Relaxed point defects in ZnGaAlTeSe3 (P1)

Each is one defect in a periodic cell, named by the atoms that it adds and removes. Nearby atoms may have rearranged, and its site needn't be the most stable one. Unless it was free, the lattice is the bulk crystal's, which may come from another functional.

One interstitial Zn atom (Al7Ga7Se21Te7Zn8, charge +2), loosely relaxed in r2SCAN+rVV10:
50
Lattice="2.8971 8.5209 5.543 8.5625 -2.8792 -5.5422 0.2906 5.5402 -11.0799" pbc="T T T"
Al 8.958 5.551 -13.677
Se 7.473 4.085 -12.518
Se 10.401 7.059 -12.519
Ga 8.91 2.761 -11.06
Zn 0.348 5.523 -11.096
Zn 6.096 5.444 -11.018
Ga 9.056 8.382 -11.012
Se 4.525 4.243 -9.596
Se 10.301 9.894 -9.622
Te 7.524 1.234 -9.498
Te 1.95 6.882 -9.522
Te 7.61 6.9 -9.489
Al 5.909 2.838 -8.244
Al 6.018 8.527 -8.214
Se 4.477 1.332 -7.015
Se 1.699 4.288 -7.022
Se 7.398 4.27 -7
Se 4.596 7.002 -7.02
Se 10.242 6.991 -6.988
Se 7.504 9.948 -6.98
Se 4.707 12.657 -6.976
Zn 2.947 2.678 -5.67
Ga 5.842 -0.025 -5.586
Zn 8.78 2.851 -5.586
Ga 6.099 5.751 -5.614
Zn 8.831 8.437 -5.56
Zn 3.18 8.404 -5.548
Ga 6.133 11.326 -5.524
Te 4.468 4.269 -4.157
Se 7.339 1.366 -4.149
Se 1.539 1.491 -4.075
Se 1.634 7.14 -4.103
Se 7.313 7.14 -4.081
Te 4.727 9.796 -3.978
Te 10.331 4.126 -3.948
Al 2.897 0.069 -2.724
Zn 5.951 2.765 -2.708
Al 8.721 5.756 -2.746
Al 3.101 11.369 -2.69
Al 2.959 5.812 -2.626
Se 1.593 4.229 -1.45
Se 10.18 7.143 -1.438
Se 4.504 7.191 -1.433
Se 4.38 1.463 -1.337
Se 7.311 4.293 -1.349
Ga 3.105 8.585 0.014
Ga 2.993 2.991 0.078
Zn 5.753 5.728 0.062
Se 4.326 4.386 1.503
Te 7.443 6.999 1.606

One interstitial Ga atom (Al7Ga8Se21Te7Zn7, charge +3), relaxed in r2SCAN+rVV10:
50
Lattice="2.8971 8.5209 5.543 8.5625 -2.8792 -5.5422 0.2906 5.5402 -11.0799" pbc="T T T"
Al 8.955 5.494 -13.6
Se 7.46 4.016 -12.486
Se 10.416 7.008 -12.487
Ga 8.901 2.71 -11.009
Zn 6.143 5.36 -10.94
Ga 9.08 8.278 -10.946
Se 4.498 4.211 -9.573
Se 10.267 9.853 -9.586
Te 1.931 6.847 -9.497
Te 7.512 1.192 -9.445
Te 7.611 6.845 -9.414
Al 5.884 2.805 -8.219
Al 6.003 8.474 -8.151
Se 4.437 1.3 -6.994
Se 7.388 4.226 -6.971
Se 1.691 4.25 -6.979
Se 4.559 6.942 -6.981
Se 10.223 6.96 -6.948
Se 7.494 9.904 -6.939
Se 4.705 12.648 -6.936
Ga 5.769 -0.074 -5.569
Zn 2.882 2.595 -5.644
Zn 8.781 2.851 -5.551
Ga 6.126 5.744 -5.608
Zn 3.183 8.363 -5.489
Zn 8.824 8.406 -5.512
Ga 6.112 11.278 -5.494
Zn 3.21 14 -5.518
Te 4.416 4.262 -4.159
Se 7.303 1.332 -4.081
Se 1.637 7.079 -4.057
Se 1.497 1.458 -4.014
Se 7.274 7.124 -4.034
Te 10.335 4.083 -3.892
Te 4.725 9.75 -3.927
Al 2.884 0.015 -2.728
Ga 5.904 2.754 -2.675
Al 8.698 5.724 -2.748
Al 3.089 11.33 -2.654
Al 2.925 5.789 -2.532
Se 1.549 4.183 -1.403
Se 10.13 7.094 -1.392
Se 4.496 7.168 -1.388
Se 4.389 1.418 -1.287
Se 7.287 4.229 -1.298
Ga 2.967 2.992 0.14
Zn 5.696 5.698 0.125
Ga 3.079 8.557 0.053
Se 4.306 4.347 1.579
Te 7.445 6.919 1.641

One interstitial Ga atom (Al7Ga8Se21Te7Zn7, charge +1), relaxed in r2SCAN+rVV10:
50
Lattice="2.8971 8.5209 5.543 8.5625 -2.8792 -5.5422 0.2906 5.5402 -11.0799" pbc="T T T"
Al 8.754 5.697 -13.68
Se 7.386 4.07 -12.506
Se 10.348 7.125 -12.529
Ga 8.855 2.783 -11.061
Zn 5.964 5.407 -10.999
Ga 9.058 8.495 -10.986
Se 4.389 4.225 -9.592
Te 7.426 1.258 -9.527
Te 7.538 6.944 -9.533
Se 10.288 9.955 -9.547
Te 1.822 6.971 -9.437
Al 5.802 2.836 -8.249
Al 5.924 8.509 -8.209
Se 7.283 4.338 -7.089
Se 4.359 1.34 -7.039
Se 1.687 4.297 -6.966
Se 4.509 6.997 -6.99
Se 10.184 7.021 -7.035
Se 7.407 9.961 -7.005
Se 4.541 12.624 -6.986
Zn 8.705 2.882 -5.759
Ga 5.787 -0.013 -5.661
Ga 5.963 5.683 -5.559
Zn 3.077 8.436 -5.568
Zn 8.757 8.449 -5.605
Zn 8.575 -2.835 -5.525
Zn 2.99 2.758 -5.548
Ga 6.012 11.324 -5.55
Se 7.288 1.396 -4.389
Se 1.441 1.485 -4.117
Te 10.237 4.127 -4.056
Se 1.602 7.12 -4.096
Se 7.267 7.14 -4.13
Te 4.621 4.104 -3.97
Te 4.652 9.78 -3.981
Al 8.703 5.788 -2.796
Al 2.737 0.039 -2.743
Al 3.005 5.738 -2.726
Al 3.096 11.397 -2.661
Ga 6.595 1.976 -1.815
Se 1.548 4.245 -1.533
Se 4.458 7.19 -1.473
Se 10.162 7.156 -1.479
Se 4.105 1.392 -1.284
Se 7.333 4.446 -1.308
Ga 3.048 8.585 -0.056
Ga 2.84 3.01 0.085
Zn 5.696 5.766 0.065
Se 4.269 4.37 1.466
Te 7.375 7.051 1.597

One interstitial Ga atom (Al7Ga8Se21Te7Zn7, charge +2, atomic moments summing to 0.6 μB), loosely relaxed in r2SCAN+rVV10:
50
Lattice="2.8971 8.5209 5.543 8.5625 -2.8792 -5.5422 0.2906 5.5402 -11.0799" pbc="T T T"
Al 8.91 5.513 -13.64
Se 7.435 4.051 -12.467
Se 10.362 7.023 -12.489
Ga 8.895 2.732 -11.019
Zn 6.038 5.404 -10.973
Ga 9.059 8.383 -10.971
Se 4.48 4.184 -9.554
Te 7.498 1.209 -9.468
Te 7.574 6.889 -9.49
Se 10.294 9.869 -9.546
Te 1.921 6.825 -9.434
Al 5.873 2.79 -8.204
Al 5.988 8.479 -8.168
Se 4.448 1.284 -6.97
Se 7.377 4.244 -6.999
Se 4.577 6.951 -6.957
Se 10.216 6.959 -6.971
Se 7.473 9.918 -6.951
Se 1.705 4.236 -6.945
Se 4.6 12.547 -6.933
Ga 5.824 -0.087 -5.567
Zn 2.951 2.624 -5.578
Zn 8.78 2.831 -5.615
Ga 6.103 5.7 -5.566
Zn 3.151 8.379 -5.509
Zn 8.821 8.42 -5.546
Ga 6.084 11.272 -5.487
Zn 3.224 14.008 -5.497
Se 7.367 1.295 -4.21
Te 4.532 4.171 -4.065
Se 1.641 7.079 -4.056
Se 7.316 7.122 -4.059
Se 1.486 1.44 -4.037
Te 10.312 4.094 -3.95
Te 4.706 9.739 -3.924
Al 2.778 -0.037 -2.687
Al 8.784 5.789 -2.74
Al 2.987 5.75 -2.596
Al 3.103 11.334 -2.635
Ga 6.044 2.621 -2.465
Se 1.581 4.188 -1.447
Se 4.507 7.158 -1.406
Se 10.234 7.151 -1.407
Se 7.413 4.431 -1.256
Se 4.176 1.321 -1.238
Ga 3.085 8.55 0.016
Ga 2.906 2.946 0.141
Zn 5.729 5.717 0.127
Se 4.307 4.323 1.52
Te 7.422 6.973 1.668

One interstitial Al atom (Al8Ga7Se21Te7Zn7, charge +3), loosely relaxed in r2SCAN+rVV10:
50
Lattice="2.8971 8.5209 5.543 8.5625 -2.8792 -5.5422 0.2906 5.5402 -11.0799" pbc="T T T"
Al 8.794 5.593 -13.795
Se 10.285 7.042 -12.58
Se 7.373 4.092 -12.549
Ga 8.803 2.816 -11.094
Zn 5.98 5.553 -11.124
Ga 8.93 8.373 -11.063
Se 10.234 9.875 -9.666
Se 4.432 4.259 -9.648
Te 7.467 1.232 -9.505
Te 1.866 6.896 -9.529
Te 7.549 6.854 -9.492
Al 5.849 2.869 -8.346
Al 5.923 8.471 -8.275
Se 4.481 6.963 -7.05
Se 7.285 4.241 -7
Se 1.641 4.306 -7.008
Se 10.151 6.97 -7.016
Se 7.425 9.889 -7.02
Se 4.61 12.614 -7.045
Se 4.417 1.364 -6.919
Zn 2.939 8.282 -5.704
Ga 6.149 11.401 -5.66
Zn 8.628 2.723 -5.578
Ga 5.809 5.577 -5.635
Zn 8.817 8.507 -5.609
Zn 3.228 14.027 -5.553
Ga 5.924 -0.112 -5.472
Zn 2.834 2.842 -5.485
Te 4.486 9.897 -4.183
Se 7.125 1.451 -4.111
Se 7.323 7.005 -4.136
Se 1.555 7.127 -4.082
Se 1.453 1.489 -4.033
Te 4.577 4.068 -3.964
Te 10.244 4.093 -4.017
Al 2.918 5.676 -2.781
Al 2.864 0.081 -2.682
Al 5.958 8.402 -2.718
Al 8.704 5.618 -2.591
Al 2.964 11.449 -2.612
Se 4.35 1.512 -1.466
Se 7.212 4.146 -1.467
Se 1.553 4.244 -1.452
Se 10.158 7.13 -1.464
Se 4.425 7.105 -1.363
Ga 2.967 2.88 -0.014
Zn 5.87 5.496 0.058
Ga 2.99 8.665 0.084
Se 4.251 4.336 1.446
Te 7.35 6.965 1.59

One interstitial Al atom (Al8Ga7Se21Te7Zn7, charge +2, atomic moments summing to 0.6 μB), loosely relaxed in r2SCAN+rVV10:
50
Lattice="2.8971 8.5209 5.543 8.5625 -2.8792 -5.5422 0.2906 5.5402 -11.0799" pbc="T T T"
Al 8.803 5.597 -13.792
Se 7.378 4.098 -12.551
Se 10.293 7.031 -12.567
Ga 8.805 2.816 -11.091
Zn 5.984 5.556 -11.126
Ga 8.931 8.379 -11.064
Se 10.241 9.893 -9.68
Se 4.444 4.267 -9.646
Te 7.462 1.232 -9.506
Te 7.548 6.848 -9.492
Te 1.862 6.901 -9.542
Al 5.836 2.861 -8.346
Al 5.924 8.464 -8.272
Se 4.59 12.64 -7.065
Se 7.293 4.213 -7.008
Se 1.627 4.301 -7.01
Se 4.479 6.961 -7.046
Se 10.116 7.01 -7.018
Se 7.407 9.887 -7.014
Se 4.398 1.359 -6.93
Zn 2.944 8.277 -5.694
Ga 6.122 11.415 -5.66
Zn 8.647 2.727 -5.565
Ga 5.831 5.572 -5.644
Zn 8.807 8.521 -5.615
Ga 5.908 -0.11 -5.468
Zn 2.831 2.832 -5.494
Se 7.351 6.993 -4.15
Te 4.466 9.889 -4.165
Se 7.138 1.445 -4.104
Se 1.567 7.11 -4.072
Se 1.459 1.534 -3.99
Te 4.58 4.056 -3.982
Te 10.227 4.076 -3.974
Al 2.956 5.669 -2.784
Al 2.855 0.106 -2.683
Al 5.967 8.38 -2.748
Al 8.698 5.596 -2.585
Al 2.938 11.452 -2.611
Se 4.361 1.516 -1.463
Se 7.195 4.137 -1.458
Se 1.568 4.252 -1.454
Se 10.141 7.126 -1.472
Se 4.471 7.069 -1.385
Ga 2.976 2.886 -0.02
Zn 5.873 5.5 0.058
Ga 3.004 8.668 0.079
Se 4.254 4.333 1.455
Te 7.339 6.965 1.617
Zn 2.931 8.504 5.501

Se in place of one Zn atom (Al7Ga7Se22Te7Zn6, charge +4), loosely relaxed in r2SCAN+rVV10:
49
Lattice="2.8971 8.5209 5.543 8.5625 -2.8792 -5.5422 0.2906 5.5402 -11.0799" pbc="T T T"
Al 8.834 5.471 -13.68
Se 10.307 7.009 -12.559
Se 7.427 3.94 -12.416
Ga 8.872 8.45 -11.239
Se 0.395 5.508 -11.108
Zn 6.06 5.524 -11.094
Ga 8.995 2.761 -10.964
Se 10.358 9.876 -9.666
Se 4.572 4.196 -9.634
Te 7.6 6.984 -9.512
Te 7.177 1.091 -9.411
Te 2.17 6.709 -9.292
Al 5.916 8.563 -8.275
Al 5.733 2.847 -8.046
Se 7.201 -0.857 -7.49
Se 4.372 7.112 -7.064
Se 7.313 4.258 -6.979
Se 10.22 6.985 -7.009
Se 7.441 9.971 -7.04
Se 4.711 12.598 -6.977
Se 4.245 1.372 -6.94
Se 1.707 4.242 -6.865
Zn 8.624 8.283 -5.687
Ga 5.799 0.13 -5.611
Ga 5.812 5.587 -5.619
Zn 8.676 2.761 -5.498
Zn 2.964 8.439 -5.464
Zn 2.975 2.748 -5.382
Ga 6.144 11.242 -5.441
Se 7.059 7.148 -4.239
Se 7.248 1.32 -4.081
Se 1.441 1.466 -4.009
Te 10.234 4.187 -3.957
Te 4.665 9.752 -3.963
Te 4.606 4.095 -3.903
Se 1.554 7.094 -3.929
Al 8.594 5.885 -2.921
Al 2.972 0.17 -2.731
Al 3 5.692 -2.594
Al 3.156 11.343 -2.584
Se 7.305 4.432 -1.489
Se 4.424 1.529 -1.405
Se 1.525 4.195 -1.395
Se 4.478 7.196 -1.448
Ga 3.029 2.927 0.007
Zn 5.786 5.713 -0.02
Ga 3.102 8.543 0.011
Se 4.267 4.428 1.444
Te 7.45 7.003 1.555

Se in place of one Zn atom (Al7Ga7Se22Te7Zn6, charge +2), relaxed in r2SCAN+rVV10:
49
Lattice="2.8971 8.5209 5.543 8.5625 -2.8792 -5.5422 0.2906 5.5402 -11.0799" pbc="T T T"
Al 8.797 5.612 -13.699
Se 7.419 4.071 -12.498
Se 10.322 7.043 -12.513
Zn 5.997 5.523 -11.09
Ga 8.877 8.42 -11.115
Se 11.683 11.144 -11.081
Ga 8.862 2.768 -11.019
Se 4.487 4.248 -9.627
Te 7.399 1.227 -9.493
Te 7.564 6.891 -9.492
Se 10.133 9.849 -9.469
Te 1.964 6.835 -9.443
Al 5.833 2.858 -8.202
Al 5.937 8.502 -8.238
Se 4.786 12.58 -7.082
Se 4.38 1.365 -6.999
Se 1.671 4.294 -6.955
Se 7.327 4.282 -6.981
Se 4.462 7.035 -7.024
Se 10.214 6.966 -6.976
Se 7.465 9.899 -7.016
Ga 5.916 5.654 -5.561
Zn 8.753 8.367 -5.566
Ga 5.808 0.111 -5.524
Zn 2.989 2.774 -5.525
Zn 8.691 2.787 -5.545
Zn 3.056 8.409 -5.506
Ga 6.151 11.279 -5.508
Se 7.21 1.446 -4.083
Se 1.485 1.491 -4.065
Se 7.207 7.137 -4.115
Te 4.579 4.127 -3.962
Te 10.262 4.152 -3.954
Se 1.572 7.108 -4.042
Te 4.666 9.802 -3.984
Al 8.61 5.752 -2.755
Al 2.95 0.154 -2.742
Al 2.971 5.723 -2.67
Al 3.108 11.344 -2.595
Se 10.114 7.338 -1.572
Se 4.408 1.534 -1.436
Se 1.53 4.214 -1.442
Se 7.23 4.274 -1.45
Se 4.455 7.162 -1.44
Ga 3.02 2.943 -0.044
Zn 5.772 5.673 -0.015
Ga 3.102 8.549 0.022
Se 4.27 4.361 1.463
Te 7.407 7.003 1.555

Se in place of one Zn atom (Al7Ga7Se22Te7Zn6, charge +1, atomic moments summing to 0.6 μB), relaxed in r2SCAN+rVV10:
49
Lattice="2.8971 8.5209 5.543 8.5625 -2.8792 -5.5422 0.2906 5.5402 -11.0799" pbc="T T T"
Al 8.839 5.643 -13.714
Se 7.435 4.103 -12.531
Se 10.345 7.063 -12.494
Ga 8.864 2.792 -11.06
Zn 5.986 5.514 -11.107
Ga 8.917 8.411 -11.068
Se 4.48 4.239 -9.648
Te 7.423 1.257 -9.535
Te 1.974 6.89 -9.45
Te 7.546 6.868 -9.504
Se 10.072 9.758 -9.36
Al 5.834 2.863 -8.233
Al 5.946 8.489 -8.233
Se 4.729 12.565 -7.08
Se 4.374 1.394 -7.013
Se 1.666 4.277 -6.967
Se 7.328 4.276 -6.991
Se 10.225 6.932 -6.954
Se 4.485 7.016 -7.009
Se 7.455 9.884 -7
Ga 5.809 0.121 -5.567
Zn 8.692 2.785 -5.554
Ga 5.929 5.652 -5.557
Zn 8.761 8.369 -5.574
Ga 6.104 11.317 -5.571
Zn 2.987 2.778 -5.524
Zn 3.078 8.41 -5.509
Se 8.217 -2.631 -5.31
Se 1.52 1.454 -4.063
Se 7.214 1.45 -4.101
Se 1.586 7.104 -4.056
Se 7.235 7.114 -4.113
Te 4.597 4.115 -3.959
Te 10.269 4.13 -3.951
Te 4.692 9.794 -3.998
Al 2.922 0.066 -2.694
Al 2.982 5.717 -2.683
Al 8.632 5.739 -2.74
Al 3.112 11.299 -2.603
Se 10.093 7.381 -1.627
Se 4.406 1.511 -1.464
Se 1.548 4.218 -1.446
Se 7.262 4.256 -1.427
Se 4.461 7.15 -1.442
Ga 3.043 2.926 -0.055
Zn 5.784 5.663 -0.014
Ga 3.118 8.532 0.038
Se 4.284 4.348 1.455
Te 7.427 7.015 1.526

Se in place of one Ga atom (Al7Ga6Se22Te7Zn7, charge +3), loosely relaxed in r2SCAN+rVV10:
49
Lattice="2.8971 8.5209 5.543 8.5625 -2.8792 -5.5422 0.2906 5.5402 -11.0799" pbc="T T T"
Al 8.864 5.562 -13.723
Se 10.321 7.073 -12.565
Se 7.362 4.087 -12.541
Ga 8.921 2.983 -11.083
Ga 8.937 8.46 -11.114
Zn 6.034 5.506 -11.032
Se 4.569 4.182 -9.613
Se 10.208 9.922 -9.648
Te 7.582 6.924 -9.517
Te 7.703 1.394 -9.324
Te 2.031 6.629 -9.279
Al 5.901 2.944 -8.066
Al 6.04 8.447 -8.109
Se 1.639 4.44 -7.061
Se 4.494 1.333 -7.008
Se 10.246 7.058 -6.974
Se 4.646 12.596 -6.981
Se 7.321 4.437 -6.888
Se 4.562 7.033 -6.89
Se 7.524 9.935 -6.916
Zn 3.076 2.757 -5.611
Zn 8.57 2.811 -5.586
Zn 8.607 8.151 -5.627
Zn 3.155 8.557 -5.57
Ga 5.881 -0.039 -5.544
Ga 6.088 11.303 -5.489
Zn 3.218 14.014 -5.529
Ga 5.926 5.722 -5.386
Se 1.494 1.483 -4.181
Se 7.219 1.367 -4.099
Se 1.59 7.33 -4.135
Te 10.258 4.078 -4.024
Te 4.494 4.125 -3.927
Se 7.268 7.144 -3.929
Te 4.689 9.83 -3.893
Al 2.79 5.761 -2.831
Al 2.781 0.065 -2.737
Al 8.689 5.667 -2.657
Al 3.038 11.463 -2.718
Se 1.004 4.282 -1.923
Se 7.191 4.206 -1.469
Se 4.308 7.035 -1.467
Se 4.359 1.479 -1.408
Se 10.19 7.113 -1.437
Zn 5.772 5.65 -0.082
Ga 3.056 8.526 -0.019
Se 2.986 2.864 0.058
Se 4.304 4.28 1.51
Te 7.33 6.99 1.58

Se in place of one Ga atom (Al7Ga6Se22Te7Zn7, charge +1), relaxed in r2SCAN+rVV10:
49
Lattice="2.8971 8.5209 5.543 8.5625 -2.8792 -5.5422 0.2906 5.5402 -11.0799" pbc="T T T"
Al 8.84 5.634 -13.729
Se 7.428 4.09 -12.551
Se 10.326 7.062 -12.513
Ga 8.87 2.828 -11.074
Zn 5.98 5.49 -11.105
Ga 8.931 8.453 -11.075
Se 4.491 4.235 -9.621
Se 10.251 9.889 -9.627
Te 7.493 1.299 -9.484
Te 7.524 6.914 -9.533
Te 1.922 6.837 -9.437
Al 5.859 2.876 -8.192
Al 6.007 8.503 -8.137
Se 4.439 1.351 -6.993
Se 1.663 4.328 -7.017
Se 7.319 4.334 -6.965
Se 4.543 7.014 -6.956
Se 10.194 7.012 -6.989
Se 4.623 12.622 -6.968
Se 7.502 9.942 -6.931
Zn 2.998 2.771 -5.578
Zn 8.622 2.808 -5.557
Ga 5.865 0.025 -5.546
Ga 5.948 5.689 -5.486
Zn 3.103 8.439 -5.536
Zn 8.79 8.39 -5.504
Ga 6.073 11.311 -5.514
Se 7.191 1.44 -4.089
Se 1.484 1.452 -4.128
Se 1.576 7.163 -4.085
Te 4.544 4.122 -3.958
Te 10.237 4.128 -3.985
Se 7.271 7.124 -4.047
Te 4.674 9.793 -3.943
Al 2.819 0.018 -2.748
Al 2.901 5.716 -2.717
Al 8.632 5.714 -2.668
Al 3.058 11.39 -2.678
Se 4.402 1.378 -1.57
Se 1.338 4.217 -1.577
Se 7.195 4.218 -1.441
Se 4.392 7.097 -1.435
Se 10.142 7.142 -1.444
Se 3.041 2.983 0.024
Zn 5.775 5.646 -0.008
Zn 11.451 5.627 -0.02
Ga 3.048 8.546 -0.016
Te 7.388 6.987 1.553
Se 4.341 4.493 1.679

Se in place of one Ga atom (Al7Ga6Se22Te7Zn7, charge +2, atomic moments summing to 0.6 μB), relaxed in r2SCAN+rVV10:
49
Lattice="2.8971 8.5209 5.543 8.5625 -2.8792 -5.5422 0.2906 5.5402 -11.0799" pbc="T T T"
Al 8.856 5.628 -13.74
Se 7.421 4.092 -12.558
Se 10.327 7.074 -12.528
Ga 8.921 2.906 -11.084
Zn 6.021 5.512 -11.089
Ga 8.941 8.462 -11.078
Se 4.539 4.228 -9.622
Se 10.249 9.915 -9.629
Te 7.548 6.929 -9.521
Te 7.582 1.359 -9.413
Te 1.978 6.796 -9.444
Al 5.875 2.924 -8.119
Al 6.042 8.495 -8.097
Se 4.461 1.342 -7.008
Se 1.667 4.363 -7.022
Se 10.208 7.044 -6.974
Se 4.631 12.58 -6.977
Se 7.329 4.384 -6.925
Se 4.552 7.032 -6.928
Se 7.545 9.941 -6.884
Zn 3.019 2.768 -5.61
Zn 8.614 2.773 -5.603
Ga 5.864 0 -5.547
Zn 8.751 8.292 -5.488
Zn 3.133 8.496 -5.543
Ga 6.092 11.304 -5.482
Ga 5.943 5.714 -5.443
Se 1.484 1.449 -4.165
Se 7.191 1.419 -4.098
Se 1.588 7.243 -4.099
Te 4.523 4.12 -3.957
Te 10.227 4.097 -4.013
Se 7.254 7.142 -3.973
Te 4.69 9.8 -3.906
Al 2.783 0.02 -2.754
Al 2.824 5.701 -2.77
Al 8.632 5.677 -2.667
Al 3.061 11.423 -2.685
Se 1.136 4.183 -1.792
Se 4.355 1.411 -1.515
Se 10.137 7.127 -1.461
Se 7.184 4.206 -1.432
Se 4.327 7.034 -1.441
Se 3.029 2.937 0.029
Zn 5.772 5.649 -0.014
Ga 3.038 8.527 -0.024
Se 4.335 4.423 1.645
Te 7.379 6.988 1.578
Zn 2.887 8.489 5.495

Se in place of one Al atom (Al6Ga7Se22Te7Zn7, charge +3), loosely relaxed in r2SCAN+rVV10:
49
Lattice="2.8971 8.5209 5.543 8.5625 -2.8792 -5.5422 0.2906 5.5402 -11.0799" pbc="T T T"
Al 8.762 5.658 -13.751
Se 7.333 4.169 -12.511
Se 10.236 7.119 -12.496
Ga 8.797 2.795 -11.153
Zn 0.355 5.554 -10.977
Zn 5.931 5.578 -11.047
Ga 8.965 8.48 -10.95
Te 7.434 1.25 -9.57
Se 4.449 4.234 -9.625
Se 10.29 9.9 -9.529
Te 1.914 7.009 -9.443
Te 7.681 6.761 -9.349
Al 5.782 2.779 -8.253
Se 5.977 8.487 -8.224
Se 4.392 1.278 -6.998
Se 7.332 4.188 -7.044
Se 1.703 4.316 -6.996
Se 10.331 6.926 -7.027
Se 4.648 12.736 -6.979
Se 4.638 6.937 -6.924
Se 7.517 9.81 -6.923
Zn 8.557 2.578 -5.683
Zn 2.99 2.737 -5.578
Zn 3.079 8.516 -5.596
Ga 5.83 -0.015 -5.525
Ga 6.082 5.507 -5.481
Zn 8.924 8.247 -5.546
Ga 6.017 11.378 -5.544
Te 10.355 3.955 -4.206
Se 1.521 7.203 -4.202
Se 1.494 1.491 -4.062
Se 7.098 1.482 -4.09
Se 7.55 6.825 -4.093
Te 4.508 4.163 -3.984
Te 4.755 9.731 -4.027
Al 2.89 5.815 -2.749
Al 3.169 11.364 -2.702
Al 2.929 0.198 -2.611
Al 8.712 5.566 -2.414
Se 1.443 4.215 -1.645
Se 4.522 7.186 -1.612
Se 10.19 7.106 -1.389
Se 4.366 1.675 -1.308
Se 7.142 4.165 -1.285
Ga 3.289 8.57 -0.08
Ga 2.803 3.089 -0.014
Zn 5.658 5.799 0.029
Se 3.724 4.927 1.464
Te 7.327 7.016 1.627

Se in place of one Al atom (Al6Ga7Se22Te7Zn7, charge +1), relaxed in r2SCAN+rVV10:
49
Lattice="2.8971 8.5209 5.543 8.5625 -2.8792 -5.5422 0.2906 5.5402 -11.0799" pbc="T T T"
Al 8.817 5.647 -13.773
Se 7.405 4.164 -12.502
Se 10.308 7.042 -12.489
Ga 8.825 2.788 -11.089
Zn 5.927 5.531 -11.073
Ga 8.982 8.496 -11.064
Se 4.467 4.256 -9.579
Se 10.278 9.898 -9.595
Te 7.462 1.257 -9.5
Te 1.877 6.926 -9.51
Te 7.592 6.885 -9.464
Al 5.842 2.841 -8.204
Se 5.939 8.553 -8.167
Se 4.418 1.34 -6.984
Se 1.656 4.277 -6.98
Se 7.328 4.27 -6.966
Se 10.236 6.982 -7.004
Se 4.656 12.643 -6.981
Se 4.403 6.774 -6.931
Se 7.68 10.053 -6.918
Zn 3.099 8.384 -5.556
Ga 5.861 0.025 -5.539
Zn 2.986 2.756 -5.547
Zn 8.652 2.752 -5.542
Ga 5.968 5.617 -5.48
Zn 8.824 8.364 -5.525
Ga 6.104 11.35 -5.53
Se 1.487 1.474 -4.073
Se 7.14 1.481 -4.081
Se 1.543 7.147 -4.106
Se 7.293 7.088 -4.091
Te 10.265 4.109 -3.987
Te 4.717 9.757 -4.016
Te 4.537 4.128 -3.928
Al 2.875 0.087 -2.69
Al 8.658 5.702 -2.669
Al 2.922 5.762 -2.685
Al 3.104 11.354 -2.7
Se 1.49 4.244 -1.482
Se 4.433 7.193 -1.48
Se 4.354 1.524 -1.426
Se 7.216 4.201 -1.438
Se 10.133 7.142 -1.439
Zn 5.784 5.698 -0.074
Zn 0.016 -0.001 -0.014
Ga 2.917 2.919 -0.045
Ga 3.089 8.556 0.016
Se 4.168 4.479 1.353
Te 7.364 7.001 1.554

Se in place of one Al atom (Al6Ga7Se22Te7Zn7, charge +2, atomic moments summing to 0.6 μB), relaxed in r2SCAN+rVV10:
49
Lattice="2.8971 8.5209 5.543 8.5625 -2.8792 -5.5422 0.2906 5.5402 -11.0799" pbc="T T T"
Al 8.789 5.647 -13.783
Se 7.374 4.155 -12.516
Se 10.282 7.066 -12.515
Ga 8.817 2.796 -11.113
Zn 0.325 5.535 -11.057
Zn 5.926 5.539 -11.078
Ga 8.983 8.49 -11.044
Se 4.459 4.268 -9.585
Se 10.276 9.895 -9.579
Te 7.445 1.268 -9.526
Te 1.887 6.946 -9.489
Te 7.625 6.837 -9.432
Al 5.823 2.841 -8.21
Se 5.953 8.552 -8.227
Se 4.416 1.328 -6.989
Se 1.671 4.297 -6.986
Se 7.349 4.254 -6.989
Se 10.255 6.959 -7
Se 4.651 12.654 -6.98
Se 4.513 6.873 -6.931
Se 7.621 9.958 -6.893
Zn 2.975 2.738 -5.563
Zn 8.623 2.699 -5.57
Zn 3.093 8.451 -5.568
Ga 5.852 0 -5.542
Ga 6.042 5.607 -5.478
Zn 8.842 8.295 -5.511
Ga 6.074 11.365 -5.511
Se 1.487 1.48 -4.062
Se 7.111 1.48 -4.089
Se 1.533 7.178 -4.146
Te 10.278 4.066 -4.036
Te 4.507 4.172 -3.984
Se 7.345 7.038 -4.044
Te 4.721 9.753 -3.999
Al 2.888 0.109 -2.669
Al 2.899 5.792 -2.699
Al 3.11 11.363 -2.689
Al 8.696 5.652 -2.599
Se 1.473 4.24 -1.523
Se 4.452 7.185 -1.503
Se 4.363 1.569 -1.412
Se 7.2 4.177 -1.412
Se 10.164 7.13 -1.424
Zn 5.768 5.697 -0.056
Ga 2.891 2.947 -0.043
Ga 3.14 8.553 0.006
Se 4.077 4.564 1.402
Te 7.349 6.996 1.572

Te in place of one Zn atom (Al7Ga7Se21Te8Zn6, charge +4), loosely relaxed in r2SCAN+rVV10:
49
Lattice="2.8971 8.5209 5.543 8.5625 -2.8792 -5.5422 0.2906 5.5402 -11.0799" pbc="T T T"
Al 8.825 5.503 -13.665
Se 10.31 7.016 -12.54
Se 7.429 3.952 -12.424
Ga 8.848 8.412 -11.207
Zn 6.046 5.516 -11.097
Ga 8.993 2.759 -10.976
Se 4.548 4.213 -9.634
Se 10.266 9.788 -9.575
Te 7.173 1.138 -9.452
Te 7.569 6.95 -9.495
Te 2.155 6.762 -9.296
Al 5.913 8.551 -8.258
Al 5.734 2.871 -8.057
Se 7.198 -0.821 -7.528
Se 4.258 1.377 -6.956
Se 7.322 4.262 -6.974
Se 10.209 6.949 -6.983
Se 4.393 7.095 -7.039
Se 7.446 9.971 -7.045
Se 4.755 12.572 -7.024
Se 1.707 4.241 -6.88
Zn 8.622 8.283 -5.687
Te 8.554 -2.825 -5.624
Ga 5.8 0.151 -5.61
Ga 5.828 5.593 -5.606
Zn 8.689 2.77 -5.498
Zn 2.978 8.432 -5.463
Zn 2.986 2.755 -5.395
Ga 6.147 11.23 -5.434
Se 7.074 7.149 -4.22
Se 7.249 1.341 -4.083
Se 1.46 1.462 -4.016
Te 4.667 9.75 -3.95
Te 4.608 4.098 -3.903
Te 10.252 4.179 -3.943
Se 1.556 7.09 -3.94
Al 8.597 5.867 -2.918
Al 3.002 0.166 -2.751
Al 3.003 5.696 -2.601
Al 3.146 11.306 -2.553
Se 7.315 4.415 -1.477
Se 4.439 1.53 -1.418
Se 1.529 4.199 -1.399
Se 4.486 7.19 -1.446
Ga 3.054 2.938 -0.015
Zn 5.791 5.7 -0.023
Ga 3.115 8.532 0.019
Se 4.275 4.416 1.445
Te 7.47 7.004 1.534
